Relaxed surfaces of Mn4FeGe3 (P-31m)

Miller indices refer to the conventional cell with roughly a = 7.2 Å, c = 5.0 Å. A slab's termination, or an adsorbate's site, needn't be the most stable one. Unless it was free, the lattice is the bulk crystal's, which may come from another functional.

A (10-12) slab with O added as an adsorbate (Fe8Ge24Mn32O, net moment 130.5 μB), relaxed in r2SCAN with the first 32 atoms held:
65
Lattice="7.1954 0 0 0 13.4086 0 0 0 23.0369" pbc="T T F"
Ge 2.202 11.122 5.815
Ge 1.501 4.529 5.902
Mn 3.615 13.178 6.281
Ge 4.421 2.181 6.48
Mn 6.495 3.581 6.518
Fe 0.067 6.461 6.536
Ge 6.411 8.78 6.478
Mn 4.381 10.227 6.52
Mn 1.753 8.938 6.938
Mn 1.914 2.342 6.984
Mn 7.184 11.199 7.038
Fe 3.649 4.445 7.236
Ge 2.306 6.572 7.419
Ge 1.377 13.363 7.539
Mn 6.262 0.857 7.568
Mn 4.534 7.575 7.607
Ge 5.761 5.411 8.094
Ge 5.037 12.117 8.084
Mn 0.897 4.639 8.618
Mn 2.712 11.292 8.601
Fe 3.599 0.783 8.658
Mn 0.005 7.489 8.744
Mn 5.362 3.136 9.071
Ge 0.756 9.873 9.141
Ge 2.826 3.183 9.189
Mn 5.386 9.868 9.173
Fe 7.163 12.268 9.41
Mn 3.611 5.622 9.469
Mn 0.818 1.835 9.682
Mn 2.765 8.51 9.727
Ge 5.738 0.884 10.062
Ge 5.067 7.598 10.157
Ge 2.129 13.1 10.384
Ge 1.445 6.427 10.555
Mn 6.374 5.461 10.802
Mn 4.439 12.206 10.805
Mn 3.579 1.679 11.069
Fe 0.033 8.47 11.088
Ge 4.383 4.131 11.386
Mn 1.807 10.814 11.374
Ge 6.433 10.83 11.393
Mn 1.835 4.147 11.476
Fe 3.594 6.507 11.849
Mn 0.008 13.211 11.794
Mn 6.331 2.673 11.935
Mn 4.419 9.455 11.907
Ge 1.462 1.881 12.488
Ge 2.12 8.522 12.457
Ge 5.765 7.411 12.846
Mn 2.649 13.096 12.936
Ge 4.915 0.644 13.05
Mn 0.852 6.378 13.185
Fe 3.607 2.799 13.311
Mn 7.18 9.464 13.483
Mn 5.496 4.979 13.556
Mn 5.444 11.712 13.605
Ge 2.943 5.064 13.985
Mn 2.804 10.422 14.028
Fe 0.002 0.759 14.053
Mn 0.778 3.665 14.129
Ge 0.779 11.851 14.054
Mn 3.602 7.483 14.22
O 7.116 5.293 14.529
Ge 5.659 2.527 14.632
Ge 4.984 9.538 14.722
